Relaxed structures: Fd-3m Bi2Ir2O7(100) on Fm-3m TaN(100)

1 cell of Bi2Ir2O7(100) on 5 of TaN(100), with [01-1] along [01-3]; the film is strained by −4.8% and −4.8% in the plane and +5.0% along its normal. The learned potential PET-MAD placed the film on the substrate, for up to three pairs of terminations. DFT then relaxed up to 6 Å on each side of the interface, with the rest of the substrate held and the rest of the film rigid, and the same atoms of each slab alone.

The interface (10 Bi, 10 Ir, 30 N, 35 O and 30 Ta atoms), relaxed in r2SCAN+rVV10:
115
Lattice="3.1032 6.2063 0 -6.2063 3.1032 0 0 0 40.32" pbc="T T F"
N -3.381 3.003 6.8
N -0.277 3.003 6.8
N -3.381 6.106 6.8
N -0.277 6.106 6.8
N 2.826 6.106 6.8
Ta -1.831 1.448 7.161
Ta -4.934 4.551 7.161
Ta -1.831 4.551 7.161
Ta 1.272 4.551 7.161
Ta -1.831 7.654 7.161
Ta -3.341 3.025 9.086
Ta -0.238 3.025 9.086
Ta -3.341 6.128 9.086
Ta -0.238 6.128 9.086
Ta 2.865 6.128 9.086
N -1.789 1.476 9.338
N -4.892 4.58 9.338
N -1.789 4.58 9.338
N 1.314 4.58 9.338
N -1.789 7.683 9.338
N -3.404 3.011 11.341
N -0.301 3.011 11.341
N -3.404 6.114 11.341
N -0.301 6.114 11.341
N 2.802 6.114 11.341
Ta -1.844 1.462 11.552
Ta -4.947 4.565 11.552
Ta -1.844 4.565 11.552
Ta 1.259 4.565 11.552
Ta -1.844 7.668 11.552
Ta -3.214 2.981 13.564
Ta -0.457 2.988 13.552
Ta -0.228 6.033 13.571
Ta 2.883 5.966 13.551
Ta -3.318 6.277 13.577
N 1.176 4.45 13.749
N -4.895 4.563 13.668
N -1.792 1.278 13.8
N -1.891 4.685 13.806
N -1.619 7.659 13.824
N -0.072 3.033 15.702
N 2.751 6.244 15.718
N -3.419 2.988 15.812
Ta -4.935 4.48 15.898
Ta 1.461 4.595 15.899
N -3.324 6.028 15.855
N -0.239 6.084 15.905
Ta -1.796 1.62 15.975
Ta -1.737 4.415 15.971
Ta -1.949 7.716 15.982
Ta -0.32 2.96 17.861
N -4.79 4.554 17.939
Ta 2.879 6.026 17.983
N -1.685 7.514 18.049
N -1.894 1.388 18.145
N 1.291 4.456 18.054
N -1.886 4.577 18.084
Ta -0.188 5.97 18.433
Ta -3.369 6.112 18.523
Ta -3.165 2.954 18.863
Ir -2.143 8.228 20.083
O -3.624 5.673 20.233
O -0.346 5.892 20.228
O -2.318 3.022 20.423
Bi 0.069 1.76 20.721
O -1.237 0.646 21.988
O 0.192 3.695 22.019
O -2.083 8.154 21.97
Bi -1.326 5.123 22.163
O -4.982 4.488 22.501
Bi -2.747 1.991 23.184
Ir -6.096 3.062 23.335
Ir -4.67 6.166 23.433
O -0.459 6.292 23.715
O 2.308 4.692 24.287
O -1.054 0.999 24.586
O -4.655 2.628 24.64
O -3.371 5.339 24.628
O 0.177 3.577 24.685
O -2.261 3.067 25.095
Bi 0.785 5.513 25.786
Ir -3.784 3.898 25.948
Bi -2.23 6.951 25.857
Ir -0.679 2.372 25.969
O -5.34 4.693 26.804
O -1.597 1.227 27.255
O -4.151 2.504 27.257
O -0.324 3.779 27.253
O -2.877 5.057 27.256
O -3.79 7.793 27.264
O -0.685 6.245 27.707
Ir -3 1.613 28.574
Ir -1.466 4.684 28.571
Bi -6.085 3.208 28.654
Bi -4.591 6.196 28.705
O -2.237 3.152 29.408
O -0.02 4.353 29.855
O -2.599 5.647 29.852
O 1.269 6.904 29.884
O -1.326 8.208 29.887
O -5.355 4.664 30.305
O -3.806 7.767 30.327
Ir 0.871 5.507 31.176
Ir -2.21 7.054 31.173
Bi -0.763 2.343 31.687
Bi -3.76 3.849 31.675
O -0.606 6.408 31.929
O 0.393 4.279 32.646
O -2.921 5.943 32.638
O 1.71 6.613 32.616
O -1.827 8.39 32.611
O -5.239 4.901 33.121
O -2.334 2.944 33.355
Ir -4.418 6.554 33.539
Bi -0.135 7.365 33.795

The strained slab of Fd-3m Bi2Ir2O7(100) alone (10 Bi, 10 Ir and 35 O atoms), relaxed in r2SCAN+rVV10:
55
Lattice="3.1032 6.2063 0 -6.2063 3.1032 0 0 0 28" pbc="T T F"
O -0.743 6.298 6.813
Bi -0.089 2.41 7.939
Ir -1.587 6.947 8.151
O -1.899 3.264 8.502
O -1.129 0.715 9.103
O 0.608 4.133 9.165
O -2.938 6.033 9.236
O -2.069 8.397 9.207
O -5.115 4.825 9.652
Bi -2.76 1.791 10.052
Bi -1.344 4.72 10.24
Ir -5.98 3.314 10.496
Ir -4.399 6.418 10.525
O -3.673 7.994 11.421
O -0.488 6.392 11.464
O -0.88 1.183 11.744
O 0.4 3.677 11.838
O -4.614 2.937 11.893
O -3.246 5.547 11.863
O -2.098 3.287 12.27
Bi -2.035 7.212 13.035
Ir -0.529 2.553 13.14
Ir -3.617 4.104 13.146
Bi 0.988 5.668 13.065
O -5.171 4.872 14.005
O -1.429 1.406 14.457
O -3.983 2.683 14.459
O -0.156 3.959 14.455
O -2.709 5.236 14.458
O -3.621 7.972 14.466
O -0.516 6.424 14.908
Ir -2.831 1.792 15.775
Ir -1.298 4.863 15.772
Bi -5.916 3.387 15.855
Bi -4.422 6.375 15.907
O -2.068 3.332 16.61
O -1.665 0.877 17.085
O -4.261 2.181 17.088
O 0.149 4.533 17.056
O -2.431 5.827 17.053
O -5.186 4.843 17.506
O -3.637 7.946 17.529
Ir 1.04 5.687 18.377
Ir -2.041 7.233 18.375
Bi -0.594 2.522 18.889
Bi -3.592 4.028 18.877
O -0.437 6.587 19.13
O 0.562 4.458 19.847
O -2.753 6.122 19.839
O 1.879 6.792 19.817
O -1.659 8.569 19.813
O -5.071 5.08 20.323
O -2.166 3.123 20.557
Ir -4.249 6.733 20.74
Bi 0.033 7.545 20.997
